Relaxed crystal structures

CuMnOSe (P4/nmm), relaxed in r2SCAN+rVV10:
{"group": "P4/nmm", "origin": 2, "cell": {"a": 3.879, "c": 9.045}, "sites": [["Cu", "2a", 0.75, 0.25, 0], ["Mn", "2c", 0.25, 0.25, 0.5564], ["O", "2b", 0.75, 0.25, 0.5], ["Se", "2c", 0.25, 0.25, 0.8396]]}

CuMnOSe (P2/c), relaxed in r2SCAN+rVV10:
{"group": "P2/c", "cell": {"a": 5.404, "b": 8.995, "c": 5.535, "beta": 92.34}, "sites": [["Mn", "2a", 0, 0, 0], ["Mn", "2f", 0.5, 0.1574, 0.25], ["O", "4g", 0.2322, 0.0148, 0.2624], ["Se", "4g", 0.2467, 0.3331, -0.0168], ["Cu", "2e", 0, 0.4734, 0.25], ["Cu", "2f", 0.5, 0.4971, 0.25]]}

CuMnOSe (Pmmn), relaxed in r2SCAN+rVV10:
{"group": "Pmmn", "origin": 2, "cell": {"a": 3.543, "b": 3.853, "c": 8.666}, "sites": [["Cu", "2a", 0.25, 0.25, 0.0237], ["Mn", "2a", 0.25, 0.25, 0.5883], ["O", "2b", 0.25, 0.75, 0.5485], ["Se", "2b", 0.25, 0.75, 0.1839]]}

CuMnOSe (Pc), relaxed in r2SCAN+rVV10:
{"group": "Pc", "cell": {"a": 5.631, "b": 40.026, "c": 5.667, "beta": 90.44}, "sites": [["Cu", "2a", 0, 0.0014, 0], ["Cu", "2a", 0.0025, 0.2767, 0.9924], ["Cu", "2a", 0.0043, 0.1409, 0.9975], ["Cu", "2a", 0.3895, 0.3004, 0.114], ["Cu", "2a", 0.498, 0.1416, 0.0015], ["Cu", "2a", 0.4977, 0.2767, 0.5071], ["Cu", "2a", 0.4997, 0.0052, 0.4999], ["Cu", "2a", 0.5001, 0.0754, 0], ["Cu", "2a", 0.5022, 0.1411, 0.4972], ["Cu", "2a", 0.5022, 0.2072, 0.0003], ["Mn", "2a", 0.1731, 0.4406, 0.5424], ["Mn", "2a", 0.4089, 0.3797, 0.7935], ["Mn", "2a", 0.4144, 0.3821, 0.2831], ["Mn", "2a", 0.4139, 0.4697, 0.0403], ["Mn", "2a", 0.6734, 0.4398, 0.5442], ["Mn", "2a", 0.908, 0.4112, 0.0441], ["Mn", "2a", 0.9151, 0.5, 0.2924], ["Mn", "2a", 0.9244, 0.351, 0.5391], ["Mn", "2a", 0.9921, 0.2128, 0.5067], ["Mn", "2a", 0.9989, 0.0708, 0.5008], ["O", "2a", 0.1441, 0.4977, 0.5439], ["O", "2a", 0.183, 0.3846, 0.5313], ["O", "2a", 0.1887, 0.3816, 0.0424], ["O", "2a", 0.421, 0.4379, 0.3166], ["O", "2a", 0.4235, 0.4375, 0.7691], ["O", "2a", 0.6338, 0.3804, 0.0394], ["O", "2a", 0.6413, 0.3806, 0.5429], ["O", "2a", 0.6883, 0.498, 0.5409], ["O", "2a", 0.9178, 0.4431, 0.3165], ["O", "2a", 0.9227, 0.4429, 0.7697], ["Se", "2a", 0.2391, 0.3119, 0.7371], ["Se", "2a", 0.2472, 0.1063, 0.2539], ["Se", "2a", 0.2466, 0.1751, 0.7419], ["Se", "2a", 0.2549, 0.0364, 0.763], ["Se", "2a", 0.26, 0.2426, 0.2401], ["Se", "2a", 0.7343, 0.2443, 0.7669], ["Se", "2a", 0.745, 0.0364, 0.237], ["Se", "2a", 0.7525, 0.1066, 0.7474], ["Se", "2a", 0.7594, 0.1748, 0.2537], ["Se", "2a", 0.7682, 0.3079, 0.267]]}

CuMnOSe (P21/c), relaxed in r2SCAN+rVV10:
{"group": "P2_1/c", "cell": {"a": 15.938, "b": 5.498, "c": 5.702, "beta": 87.37}, "sites": [["Mn", "4e", -0.0072, 0.1181, 0.7409], ["O", "4e", 0.0809, 0.1471, 0.1773], ["O", "4e", 0.0634, 0.6304, 0.0919], ["Mn", "4e", 0.1599, 0.1099, 0.4689], ["Se", "4e", 0.2538, 0.0388, 0.8032], ["Cu", "4e", 0.315, 0.731, 0.024], ["Se", "4e", 0.4105, 0.4906, 0.7596], ["Cu", "4e", 0.506, 0.2524, -0.0019]]}

CuMnOSe (P-3m1), relaxed in r2SCAN+rVV10:
{"group": "P-3m1", "cell": {"a": 3.619, "c": 10.913}, "sites": [["Mn", "2d", "1/3", "2/3", 0.0999], ["O", "2d", "1/3", "2/3", 0.9142], ["Se", "2d", "1/3", "2/3", 0.3365], ["Cu", "2d", "1/3", "2/3", 0.5689]]}

CuMnOSe (P1), relaxed in r2SCAN+rVV10:
{"group": "P1", "cell": {"a": 5.675, "b": 5.726, "c": 39.112, "alpha": 89.91, "beta": 85.89, "gamma": 89.49}, "sites": [["Cu", "1a", 0, 0, 0], ["Cu", "1a", 0.0003, 0.9241, 0.8442], ["Cu", "1a", 0.0105, 0.5248, 0.0002], ["Cu", "1a", 0.0383, 0.0096, 0.9336], ["Cu", "1a", 0.0698, 0.504, 0.8625], ["Cu", "1a", 0.2848, 0.4985, 0.4225], ["Cu", "1a", 0.3477, 0.4981, 0.2844], ["Cu", "1a", 0.4113, 0.486, 0.1443], ["Cu", "1a", 0.4515, 0.0276, 0.1404], ["Cu", "1a", 0.5166, 0.0158, 0.0003], ["Cu", "1a", 0.5673, 0.0022, 0.8624], ["Cu", "1a", 0.7833, 0.0003, 0.4228], ["Cu", "1a", 0.8204, 0.4996, 0.3518], ["Cu", "1a", 0.8513, 0.9893, 0.2845], ["Cu", "1a", 0.8575, 0.5834, 0.441], ["Cu", "1a", 0.861, 0.5142, 0.285], ["Cu", "1a", 0.8912, 0.5041, 0.217], ["Cu", "1a", 0.9096, 0.9848, 0.1461], ["Cu", "1a", 0.9527, 0.529, 0.1387], ["Cu", "1a", 0.9723, 0.0103, 0.0676], ["Mn", "1a", 0.1552, 0.0003, 0.7024], ["Mn", "1a", 0.1953, 0.5037, 0.5868], ["Mn", "1a", 0.3264, 0.0137, 0.3567], ["Mn", "1a", 0.3727, 0.7523, 0.7635], ["Mn", "1a", 0.376, 0.2691, 0.7569], ["Mn", "1a", 0.3973, 0.0096, 0.2142], ["Mn", "1a", 0.4237, 0.2592, 0.6447], ["Mn", "1a", 0.4277, 0.759, 0.6423], ["Mn", "1a", 0.4647, 0.5041, 0.0706], ["Mn", "1a", 0.4754, 0.2337, 0.5322], ["Mn", "1a", 0.4805, 0.7511, 0.5214], ["Mn", "1a", 0.531, 0.4966, 0.927], ["Mn", "1a", 0.6538, 0.9982, 0.7016], ["Mn", "1a", 0.6951, 0.5049, 0.5857], ["Mn", "1a", 0.8711, 0.2607, 0.7649], ["Mn", "1a", 0.8736, 0.7521, 0.7612], ["Mn", "1a", 0.9062, 0.4969, 0.6761], ["Mn", "1a", 0.9444, 0.01, 0.6122], ["Mn", "1a", 0.9778, 0.7531, 0.5276], ["Mn", "1a", 0.9814, 0.2444, 0.5214], ["O", "1a", 0.1193, 0.5107, 0.7628], ["O", "1a", 0.121, 0.0032, 0.7619], ["O", "1a", 0.1987, 0.0081, 0.6459], ["O", "1a", 0.1995, 0.5085, 0.6432], ["O", "1a", 0.2293, 0.9876, 0.5255], ["O", "1a", 0.2345, 0.5086, 0.5266], ["O", "1a", 0.4015, 0.2224, 0.7032], ["O", "1a", 0.4037, 0.7814, 0.7061], ["O", "1a", 0.4443, 0.7231, 0.5861], ["O", "1a", 0.4489, 0.281, 0.5853], ["O", "1a", 0.6232, 0.0029, 0.7617], ["O", "1a", 0.6277, 0.5118, 0.7616], ["O", "1a", 0.6507, 0.0054, 0.6454], ["O", "1a", 0.6523, 0.5042, 0.6426], ["O", "1a", 0.7261, 0.507, 0.5262], ["O", "1a", 0.7272, 0.9875, 0.5245], ["O", "1a", 0.8969, 0.2234, 0.7079], ["O", "1a", 0.9035, 0.7763, 0.7062], ["O", "1a", 0.9481, 0.7288, 0.5822], ["O", "1a", 0.9523, 0.281, 0.5797], ["Se", "1a", 0.0354, 0.2361, 0.4559], ["Se", "1a", 0.0458, 0.7444, 0.3871], ["Se", "1a", 0.0865, 0.243, 0.3186], ["Se", "1a", 0.1282, 0.7554, 0.2486], ["Se", "1a", 0.1395, 0.2461, 0.1788], ["Se", "1a", 0.214, 0.7827, 0.1058], ["Se", "1a", 0.2372, 0.2603, 0.0343], ["Se", "1a", 0.287, 0.7618, 0.9655], ["Se", "1a", 0.2876, 0.2381, 0.8955], ["Se", "1a", 0.3539, 0.7308, 0.8299], ["Se", "1a", 0.5007, 0.7682, 0.4552], ["Se", "1a", 0.5679, 0.2665, 0.3896], ["Se", "1a", 0.5763, 0.752, 0.3193], ["Se", "1a", 0.6263, 0.2541, 0.2502], ["Se", "1a", 0.6479, 0.7315, 0.1789], ["Se", "1a", 0.7233, 0.2677, 0.1059], ["Se", "1a", 0.734, 0.7579, 0.0362], ["Se", "1a", 0.7761, 0.2722, 0.9659], ["Se", "1a", 0.8136, 0.2702, 0.8304], ["Se", "1a", 0.815, 0.7675, 0.8982]]}

Cu5MnSe5 (I-4m2), relaxed in r2SCAN+rVV10:
{"group": "I-4m2", "cell": {"a": 3.813, "c": 27.979}, "sites": [["Mn", "2a", 0, 0, 0], ["Se", "2b", 0, 0, 0.5], ["Se", "4e", 0, 0, 0.0922], ["Se", "4e", 0, 0, 0.3009], ["Cu", "4f", 0, 0.5, 0.1415], ["Cu", "4f", 0, 0.5, 0.8548], ["Cu", "2c", 0, 0.5, 0.25]]}

CuMnOSe (P63mc), relaxed in r2SCAN+rVV10:
{"group": "P6_3mc", "cell": {"a": 3.37, "c": 11.985}, "sites": [["O", "2a", 0, 0, 0], ["Mn", "2b", "1/3", "2/3", 0.0572], ["Se", "2b", "1/3", "2/3", 0.7227], ["Cu", "2a", 0, 0, 0.3405]]}

CuMnOSe (P-1), relaxed in r2SCAN+rVV10:
{"group": "P-1", "cell": {"a": 5.626, "b": 5.654, "c": 40.094, "alpha": 89.68, "beta": 88.88, "gamma": 90.03}, "sites": [["Cu", "2i", -0.0001, 0.2497, 0.4929], ["Cu", "2i", 0.0096, 0.7532, 0.432], ["Cu", "2i", 0.0186, 0.253, 0.3659], ["Cu", "2i", 0.0221, 0.7575, 0.3662], ["Cu", "2i", 0.0229, 0.7557, 0.2993], ["Cu", "2i", 0.0513, 0.256, 0.2257], ["Cu", "2i", 0.0497, 0.7802, 0.221], ["Cu", "2i", 0.4664, 0.2397, 0.775], ["Cu", "2i", 0.4856, 0.2456, 0.634], ["Cu", "2i", 0.5232, 0.2695, 0.2259], ["Mn", "1a", 0, 0, 0], ["Mn", "1c", 0, 0.5, 0], ["Mn", "2i", 0.0115, 0.2508, 0.8507], ["Mn", "2i", 0.0165, 0.7522, 0.911], ["Mn", "2i", 0.2481, 0.748, 0.0593], ["Mn", "2i", 0.251, 0.2523, 0.9401], ["Mn", "2i", 0.4635, 0.7354, 0.7041], ["Mn", "2i", 0.4785, 0.4865, 0.1192], ["Mn", "2i", 0.4851, 0.9969, 0.1181], ["Mn", "2i", 0.488, 0.7452, 0.5621], ["Mn", "2i", 0.4936, 0.2486, 0.0302], ["O", "2i", 0.0037, 0.4796, 0.9432], ["O", "2i", 0.0032, 0.0244, 0.9431], ["O", "2i", 0.2283, 0.7503, 0.0021], ["O", "2i", 0.2293, 0.2502, 0.9975], ["O", "2i", 0.2527, 0.7473, 0.1161], ["O", "2i", 0.2585, 0.239, 0.1187], ["O", "2i", 0.2892, 0.2609, 0.8809], ["O", "2i", 0.296, 0.7523, 0.8806], ["O", "2i", 0.4985, 0.9755, 0.0624], ["O", "2i", 0.4955, 0.5216, 0.0621], ["Se", "2i", 0.2056, 0.4852, 0.7396], ["Se", "2i", 0.2142, 0.9752, 0.8092], ["Se", "2i", 0.2309, 0.9927, 0.6684], ["Se", "2i", 0.2411, 0.5014, 0.6004], ["Se", "2i", 0.2527, 0.028, 0.5322], ["Se", "2i", 0.26, 0.5288, 0.4677], ["Se", "2i", 0.2712, 0.0125, 0.4001], ["Se", "2i", 0.2743, 0.5032, 0.3312], ["Se", "2i", 0.2835, 0.0019, 0.263], ["Se", "2i", 0.2909, 0.5155, 0.1887]]}

CuMnOSe (Pmmn), relaxed in r2SCAN:
{"group": "Pmmn", "origin": 2, "cell": {"a": 3.573, "b": 3.87, "c": 8.699}, "sites": [["Cu", "2a", 0.25, 0.25, 0.0226], ["Mn", "2a", 0.25, 0.25, 0.5831], ["O", "2b", 0.25, 0.75, 0.5493], ["Se", "2b", 0.25, 0.75, 0.1822]]}

CuMnOSe (P21/m), relaxed in r2SCAN+rVV10:
{"group": "P2_1/m", "cell": {"a": 7.553, "b": 3.792, "c": 9.084, "beta": 78}, "sites": [["Mn", "2e", 0.8563, 0.25, 0.0065], ["Mn", "2e", 0.4129, 0.25, 0.1293], ["O", "2e", 0.8894, 0.75, 0.9928], ["O", "2e", 0.3709, 0.75, 0.0547], ["Se", "2e", 0.16, 0.25, 0.3567], ["Se", "2e", 0.6519, 0.25, 0.3002], ["Cu", "2e", 0.159, 0.75, 0.5113], ["Cu", "2e", 0.6232, 0.75, 0.4653]]}

CuMnOSe (Pmmn), relaxed in HSE06+D3:
{"group": "Pmmn", "origin": 2, "cell": {"a": 3.529, "b": 3.84, "c": 8.64}, "sites": [["Cu", "2a", 0.25, 0.25, 0.0228], ["Mn", "2a", 0.25, 0.25, 0.5837], ["O", "2b", 0.25, 0.75, 0.5537], ["Se", "2b", 0.25, 0.75, 0.1839]]}

CuMnOSe (P21/m), relaxed in HSE06+D3:
{"group": "P2_1/m", "cell": {"a": 7.7, "b": 3.674, "c": 8.927, "beta": 82.46}, "sites": [["Mn", "2e", 0.8587, 0.25, -0.004], ["Mn", "2e", 0.4329, 0.25, 0.1378], ["O", "2e", 0.8904, 0.75, 1.0244], ["O", "2e", 0.3686, 0.75, 0.0497], ["Se", "2e", 0.145, 0.25, 0.3284], ["Se", "2e", 0.6583, 0.25, 0.3243], ["Cu", "2e", 0.1275, 0.75, 0.4976], ["Cu", "2e", 0.6235, 0.75, 0.5035]]}
